Relaxed point defects in Mg2HgS3 (Cc)

Each is one defect in a periodic cell, named by the atoms that it adds and removes. Nearby atoms may have rearranged, and its site needn't be the most stable one. Unless it was free, the lattice is the bulk crystal's, which may come from another functional.

Hg in place of one S atom (Hg9Mg16S23, charge -2), loosely relaxed in r2SCAN+rVV10:
48
Lattice="-5.8555 -6.0667 6.6182 -5.8555 6.0667 6.6182 -8.1506 -6.0667 -6.6188" pbc="T T T"
Hg -5.507 -4.105 -4.277
Mg -9.308 -7.12 -3.309
Mg -9.291 -3.111 -3.279
S -10.409 -5.12 -2.441
S -7.123 -2.894 -2.309
Mg -10.45 -5.027 -0.009
Hg -13.851 -7.127 0.1
Mg -13.965 -3.072 0.063
Mg -6.995 -3.046 0.067
Hg -3.795 -1.138 0.07
S -8.161 -5.044 0.796
S -11.465 -7.039 0.906
S -11.722 -3.254 0.947
S -4.723 -3.31 0.948
S -1.348 -1.173 0.864
Hg -12.254 -0.539 1.034
S -7.841 -1.071 1.063
Hg -8.269 -5.071 3.337
Mg -11.739 -7.127 3.359
Hg -15.229 -5.159 3.363
Mg -11.706 -3.115 3.363
Mg -4.644 -3.097 3.371
Mg -8.169 -1.002 3.41
Hg -4.709 1.018 3.397
Mg -8.185 2.94 3.363
S -12.82 -1.027 3.901
S -16.453 -7.306 3.979
S -9.413 -7.212 4.124
S -5.79 -5.102 4.196
S -9.397 -2.966 4.239
S -16.385 -2.934 4.22
S -5.839 -1.148 4.168
S -9.264 0.968 4.215
S -5.902 3.119 4.242
S -12.765 -5.098 4.258
Hg -15.767 -5.715 6.33
Hg -12.718 -0.96 6.377
Mg -6.121 -5.248 6.576
Mg -9.296 0.935 6.59
Mg -12.878 -5.075 6.718
Mg -16.125 -3.009 6.703
Mg -9.278 -3.017 6.668
S -10.527 -4.949 7.436
S -7.015 1.023 7.412
S -6.981 -3.204 7.491
S -10.4 -1.034 7.489
S -13.829 -2.973 7.556
Mg -10.562 -1.046 9.915

Hg in place of one S atom (Hg9Mg16S23, charge +3, atomic moments summing to 0.6 μB), relaxed in r2SCAN+rVV10:
48
Lattice="-5.8555 -6.0667 6.6182 -5.8555 6.0667 6.6182 -8.1506 -6.0667 -6.6188" pbc="T T T"
Mg -9.382 -7.058 -3.294
Mg -9.299 -3.076 -3.332
S -10.378 -5.043 -2.42
S -7.038 -2.84 -2.411
Hg -10.145 -1.371 -0.247
Mg -10.245 -8.724 -0.136
Hg -3.759 -1.069 -0.1
Mg -10.521 -5.07 -0.004
Mg -6.929 -2.982 0.047
S -8.194 -4.948 0.693
S -11.591 -7.068 0.875
S -4.657 -3.172 0.873
S -11.706 -3.105 0.917
S -8.027 -0.981 0.924
Hg -12.492 -0.339 1.412
Hg -8.151 -4.935 3.224
Mg -11.592 -7.042 3.297
Hg -15.028 -4.997 3.287
Mg -4.622 -3.029 3.308
Hg -4.633 1.058 3.34
Mg -8.112 3.024 3.328
Mg -11.592 -3.094 3.393
Mg -8.159 -1.013 3.354
Hg -11.627 1.159 3.911
S -16.348 -7.12 3.99
S -9.276 -7.112 4.031
S -5.834 -1.076 4.016
S -5.72 -5.044 4.107
S -12.868 -1.09 4.084
S -12.692 -5.079 4.209
S -16.352 -2.978 4.155
S -9.337 -2.924 4.216
S -9.198 1.019 4.204
S -5.846 3.136 4.16
Mg -6.516 -5.091 6.307
Hg -5.832 -1.079 6.524
Mg -12.768 -5.07 6.62
Mg -9.321 -2.956 6.647
Mg -5.826 2.955 6.553
Mg -9.268 0.993 6.652
Hg -12.832 -1.042 6.866
S -10.47 -4.955 7.398
S -6.979 1.029 7.386
S -14.027 -3.186 7.5
S -7.028 -3.12 7.488
S -10.415 -0.978 7.49
S -6.922 4.985 7.478
Mg -10.531 -1.01 9.918

Hg in place of one S atom (Hg9Mg16S23, charge -1, atomic moments summing to 0.6 μB), relaxed in r2SCAN+rVV10:
48
Lattice="-5.8555 -6.0667 6.6182 -5.8555 6.0667 6.6182 -8.1506 -6.0667 -6.6188" pbc="T T T"
Mg -9.311 -7.13 -3.272
Mg -9.275 -3.081 -3.249
S -10.388 -5.103 -2.432
S -7.039 -2.955 -2.402
Mg -10.462 -5.042 -0.003
Mg -13.993 -3.118 0.049
Mg -7.018 -3.036 -0.002
Hg -3.767 -1.153 0.005
Hg -13.908 -7.141 0.054
S -8.164 -5.026 0.778
S -11.518 -7.039 0.896
S -4.771 -3.266 0.945
S -1.347 -1.207 0.892
S -11.761 -3.295 0.961
S -7.939 -1.01 0.968
Hg -12.366 -0.623 1.124
Hg -11.246 1.886 2.315
Mg -11.721 -7.105 3.34
Hg -15.167 -5.096 3.322
Hg -8.239 -5.041 3.321
Mg -8.141 2.959 3.341
Mg -11.696 -3.124 3.373
Mg -4.649 -3.095 3.375
Mg -8.188 -0.981 3.375
Hg -4.674 1.024 3.404
S -12.815 -1.038 3.93
S -16.386 -7.215 4.102
S -9.389 -7.197 4.078
S -5.856 -1.132 4.115
S -5.782 -5.091 4.224
S -9.387 -2.944 4.224
S -9.261 0.998 4.197
S -5.87 3.125 4.234
S -12.764 -5.105 4.274
S -16.384 -2.975 4.259
Hg -15.879 -5.875 6.442
Hg -12.697 -0.961 6.428
Mg -6.177 -5.25 6.591
Mg -9.362 0.96 6.584
Mg -12.778 -5.049 6.71
Mg -9.275 -3.003 6.656
Mg -16.147 -2.94 6.706
S -10.471 -4.964 7.439
S -7.069 1.002 7.399
S -6.994 -3.193 7.525
S -13.85 -3.013 7.51
S -10.38 -1.032 7.537
Mg -10.518 -1.02 9.972

One interstitial Mg atom (Hg16Mg33S48, charge +2), relaxed in r2SCAN+rVV10:
97
Lattice="14.0061 0 0.0006 7.003 12.1334 0.0003 -4.7079 0 13.2367" pbc="T T T"
Mg 6.978 1.012 0.001
Mg 14.028 1.019 0.042
Mg 3.534 3.067 0.014
Mg 10.537 3.104 0.028
Hg 7.028 5.038 0.017
Hg 14.04 5.014 0.025
Mg 17.513 7.023 0.025
Mg 10.504 7.066 0.012
Mg 7.043 9.102 0.023
Mg 14.014 9.115 0.003
Hg 10.534 11.07 0.021
Hg 17.522 11.089 0.288
S 2.335 1.083 0.745
S 9.314 1.113 0.714
S 12.821 7.143 0.75
S 5.809 7.159 0.771
S 5.811 2.95 0.864
S 12.801 2.93 0.878
S 16.429 5.042 0.908
S 9.426 5.072 0.896
S 9.311 8.997 0.878
S 16.303 8.973 0.85
S 12.946 11.123 0.862
S 19.964 11.124 0.869
Hg 2.333 1.139 3.284
Hg 9.406 1.171 3.267
Mg 12.848 3.022 3.313
Mg 5.852 3.058 3.288
Mg 2.313 5.097 3.335
Mg 9.315 5.09 3.324
Hg 5.846 7.137 3.323
Hg 12.857 7.082 3.291
Mg 9.358 9.067 3.306
Mg 16.368 9.06 3.293
Mg 5.851 11.141 3.309
Mg 12.771 11.147 3.283
S 15.136 11.087 3.918
S 8.184 11.08 4.03
S 4.753 1.05 4.124
S 4.631 5.01 4.067
S 11.628 4.98 4.068
S 11.773 1.007 4.197
S 1.105 3.169 4.195
S 8.116 3.15 4.201
S 8.248 7.095 4.194
S 15.248 7.111 4.211
S 4.623 9.233 4.189
S 11.636 9.188 4.15
Hg 15.595 11.166 6.304
Mg 4.596 1.14 6.511
Mg 11.618 9.012 6.546
Hg 7.923 11.095 6.514
Mg 11.721 1.04 6.634
Mg 1.183 3.109 6.622
Mg 8.189 3.07 6.629
Hg 11.688 4.978 6.613
Hg 4.676 5.083 6.609
Mg 8.162 7.029 6.616
Mg 15.156 7.087 6.632
Mg 4.723 9.091 6.616
S 6.967 1.047 7.387
S 0.017 1.12 7.414
S 10.458 7.096 7.394
S 3.449 7.189 7.391
S 10.449 2.91 7.501
S 3.447 3 7.494
S 7.073 5.041 7.501
S 14.081 5.093 7.503
S 6.996 8.981 7.505
S 13.952 9.092 7.526
S 10.699 11.146 7.489
S 17.7 11.128 7.55
Mg 13.019 11.185 8.253
Mg 3.461 3.034 9.923
Mg 10.534 3.038 9.932
Mg -0.017 5.054 9.935
Mg 6.988 5.112 9.928
Hg 3.534 7.093 9.947
Hg 10.473 7.087 9.947
Mg 7.011 9.09 9.948
Hg -0.011 1.055 9.994
Mg 3.486 11.106 9.987
Mg 10.417 11.135 9.978
Mg 14.043 8.946 10.058
Hg 7.102 1.268 10.195
S 12.829 11.053 10.65
S 2.285 5.001 10.696
S 9.279 4.96 10.702
S 5.8 11.051 10.691
S 2.411 1.028 10.807
S 9.474 1.016 10.833
S -1.216 3.139 10.812
S 5.728 3.213 10.818
S 12.872 7.015 10.835
S 5.921 7.1 10.815
S 2.3 9.179 10.826
S 9.282 9.185 10.805

One Mg vacancy (Hg16Mg31S48, charge -2), relaxed in r2SCAN+rVV10:
95
Lattice="14.0061 0 0.0006 7.003 12.1334 0.0003 -4.7079 0 13.2367" pbc="T T T"
Mg 7.022 0.98 0.01
Mg 3.494 3.006 0.018
Mg 10.608 3.022 0.013
Hg 7.047 5.003 0.015
Mg 10.538 7.07 0.004
Mg 17.51 7.066 0.005
Mg 14.055 9.121 0.002
Mg 7.044 9.193 0.035
Hg 17.77 11.062 0.04
Hg 13.95 4.799 0.1
Hg 10.465 11.247 0.083
S 2.147 1.119 0.662
S 9.337 1.051 0.716
S 12.861 7.134 0.715
S 5.841 7.155 0.725
S 12.821 2.785 0.879
S 5.806 2.917 0.868
S 9.463 5.044 0.86
S 16.441 5.055 0.856
S 9.349 9.005 0.859
S 16.325 9.008 0.861
S 12.943 11.109 0.873
S 20.055 11.181 0.892
Hg 2.4 1.104 3.113
Hg 9.403 1.053 3.249
Mg 5.875 3.008 3.308
Mg 12.88 3 3.253
Mg 2.332 5.064 3.287
Mg 9.359 5.071 3.296
Hg 5.865 7.15 3.28
Hg 12.873 7.131 3.256
Mg 9.365 9.105 3.292
Mg 16.382 9.088 3.292
Mg 12.852 11.148 3.305
Mg 5.858 11.151 3.26
S 4.66 4.991 4.046
S 8.18 11.087 4.045
S 11.674 4.992 4.056
S 15.168 11.056 4.061
S 4.771 1.017 4.19
S 11.777 1.015 4.21
S 1.145 3.138 4.184
S 8.154 3.141 4.176
S 8.284 7.086 4.177
S 15.285 7.088 4.181
S 4.647 9.217 4.193
S 11.648 9.212 4.184
Mg 4.673 0.995 6.622
Mg 11.663 0.996 6.636
Mg 8.195 3.037 6.618
Mg 1.185 3.051 6.608
Hg 4.697 5.008 6.61
Hg 11.689 5.017 6.606
Mg 8.177 7.066 6.616
Mg 15.178 7.072 6.616
Mg 4.698 9.122 6.627
Mg 11.704 9.124 6.624
Hg 8.202 11.096 6.575
Hg 15.191 11.131 6.627
S -0.022 1.083 7.385
S 6.967 1.098 7.408
S 3.488 7.145 7.377
S 10.487 7.16 7.384
S 3.462 2.928 7.491
S 10.472 2.942 7.496
S 7.11 5.051 7.493
S 14.108 5.061 7.493
S 6.98 8.998 7.49
S 13.982 9.005 7.492
S 10.604 11.119 7.503
S 17.607 11.11 7.506
Mg 3.539 3.004 9.938
Mg 7.008 5.041 9.945
Mg -0.004 5.077 9.934
Mg 7.022 9.082 9.935
Mg 14.015 9.12 9.942
Mg 10.515 11.15 9.946
Hg -0.024 1.033 9.962
Hg 7.237 1.042 10.041
Mg 10.498 2.974 9.962
Hg 3.51 7.146 9.959
Hg 10.501 7.087 9.969
Mg 3.484 11.198 9.967
S 2.315 4.98 10.675
S 9.313 4.979 10.719
S 5.812 11.025 10.706
S 12.812 11.083 10.691
S 2.412 1.018 10.803
S 5.805 3.111 10.791
S -1.201 3.153 10.798
S 5.937 7.069 10.794
S 12.938 7.096 10.797
S 2.293 9.217 10.804
S 9.302 9.214 10.793
S 9.52 1.023 10.916

One Hg vacancy (Hg15Mg32S48, charge -2), relaxed in r2SCAN+rVV10:
95
Lattice="14.0061 0 0.0006 7.003 12.1334 0.0003 -4.7079 0 13.2367" pbc="T T T"
Mg 14.026 1.011 0.001
Mg 10.562 3.051 0.001
Mg 10.549 7.047 0.002
S 2.342 1.063 0.748
S 5.826 7.14 0.742
S 9.341 1.083 0.754
S 12.835 7.15 0.809
S 5.825 2.927 0.864
S 12.831 2.94 0.883
S 9.47 5.045 0.891
S 16.439 5.042 0.871
S 9.325 8.979 0.858
S 16.333 8.99 0.861
S 12.968 11.108 0.856
S 19.964 11.116 0.86
Hg 2.345 1.06 3.331
Mg 5.868 3.007 3.313
Mg 12.829 3.08 3.348
Mg 2.325 5.083 3.316
Hg 5.895 7.093 3.321
Mg 9.405 9.058 3.312
Mg 16.359 9.069 3.314
Mg 5.855 11.126 3.307
Mg 12.861 11.106 3.305
Hg 9.398 1.09 3.351
Mg 9.438 5.049 3.358
Hg 12.752 6.878 3.434
S 4.647 4.973 4.073
S 8.172 11.023 4.062
S 15.177 11.063 4.065
S 4.778 0.992 4.171
S 11.807 1.003 4.181
S 1.138 3.137 4.178
S 8.133 3.148 4.188
S 8.293 7.064 4.174
S 15.253 7.086 4.173
S 4.647 9.19 4.168
S 11.68 9.172 4.156
S 11.618 4.896 4.301
Mg 4.667 0.984 6.614
Mg 11.634 1.087 6.639
Mg 1.136 3.141 6.646
Mg 8.304 3.064 6.648
Mg 8.264 7.048 6.632
Mg 15.116 6.977 6.627
Mg 11.668 9.039 6.608
Mg 4.706 9.12 6.614
Hg 8.207 11.064 6.644
Hg 4.698 5.009 6.658
Hg 15.198 11.069 6.655
S 10.573 7.01 7.206
S -0.009 1.074 7.334
S 6.986 1.101 7.344
S 3.467 7.16 7.344
S 14.01 5.055 7.445
S 3.454 2.91 7.478
S 10.524 3.004 7.452
S 7.112 5.052 7.489
S 6.981 8.963 7.486
S 13.971 8.986 7.482
S 10.627 11.094 7.489
S 17.628 11.127 7.479
Hg 10.539 7.124 9.644
Mg 10.52 3.036 9.817
Mg -0.042 5.084 9.806
Hg -0.011 1.108 9.88
Hg 7.048 1.071 9.893
Mg 3.511 3.017 9.913
Mg 7.019 5.07 9.921
Hg 3.499 7.09 9.895
Mg 7.037 9.07 9.925
Mg 14.008 9.055 9.917
Mg 10.485 11.116 9.924
Mg 3.489 11.151 9.911
S 5.816 11.054 10.646
S 2.277 4.975 10.67
S 9.33 5.01 10.652
S 12.816 11.06 10.651
S 2.418 1.009 10.785
S 9.44 1.032 10.804
S 5.791 3.145 10.795
S -1.223 3.159 10.796
S 5.92 7.074 10.798
S 12.896 7.074 10.783
S 2.292 9.206 10.78
S 9.313 9.167 10.789
Mg 2.321 0.994 13.224
Mg -1.168 3.05 13.227
Hg 2.366 5.016 13.222
Hg 9.311 5.047 13.184
Mg 12.805 7.041 13.207
Mg 2.337 9.107 13.221
Mg 9.341 9.085 13.226
Hg 5.848 11.06 13.203
Hg 12.837 11.081 13.21
